Relaxed structures: Y3C2I

In Y3C2I, every Y atom was replaced by Sc, La or Lu. Each began in the structure of Y3C2I, and the atoms and the lattice relaxed within its symmetry.

Y3C2I (P-3m1), relaxed in PBEsol (Quantum ESPRESSO):
{"group": "P-3m1", "cell": {"a": 3.691, "c": 10.261}, "sites": [["C", "2d", "1/3", "2/3", 0.3475], ["I", "1a", 0, 0, 0], ["Y", "1b", 0, 0, 0.5], ["Y", "2d", "1/3", "2/3", 0.7596]]}

La3C2I (P-3m1), unstable to distortion according to a learned potential, relaxed in PBEsol (Quantum ESPRESSO):
{"group": "P-3m1", "cell": {"a": 3.896, "c": 11.093}, "sites": [["C", "2d", "1/3", "2/3", 0.345], ["I", "1a", 0, 0, 0], ["La", "1b", 0, 0, 0.5], ["La", "2d", "1/3", "2/3", 0.7649]]}

Lu3C2I (P-3m1), relaxed in r2SCAN (GPAW):
{"group": "P-3m1", "cell": {"a": 3.634, "c": 10.102}, "sites": [["C", "2d", "1/3", "2/3", 0.349], ["I", "1a", 0, 0, 0], ["Lu", "1b", 0, 0, 0.5], ["Lu", "2d", "1/3", "2/3", 0.7546]]}

Sc3C2I (P-3m1), held on the lattice of Y3C2I, relaxed in PBE (VASP):
{"group": "P-3m1", "cell": {"a": 3.735, "c": 10.441}, "sites": [["C", "2d", "1/3", "2/3", 0.3555], ["I", "1a", 0, 0, 0], ["Sc", "1b", 0, 0, 0.5], ["Sc", "2d", "1/3", "2/3", 0.7359]]}

Sc3C2I (P-3m1), held on the lattice of Y3C2I, relaxed in r2SCAN (GPAW):
{"group": "P-3m1", "cell": {"a": 3.737, "c": 10.402}, "sites": [["C", "2d", "1/3", "2/3", 0.3548], ["I", "1a", 0, 0, 0], ["Sc", "1b", 0, 0, 0.5], ["Sc", "2d", "1/3", "2/3", 0.7364]]}
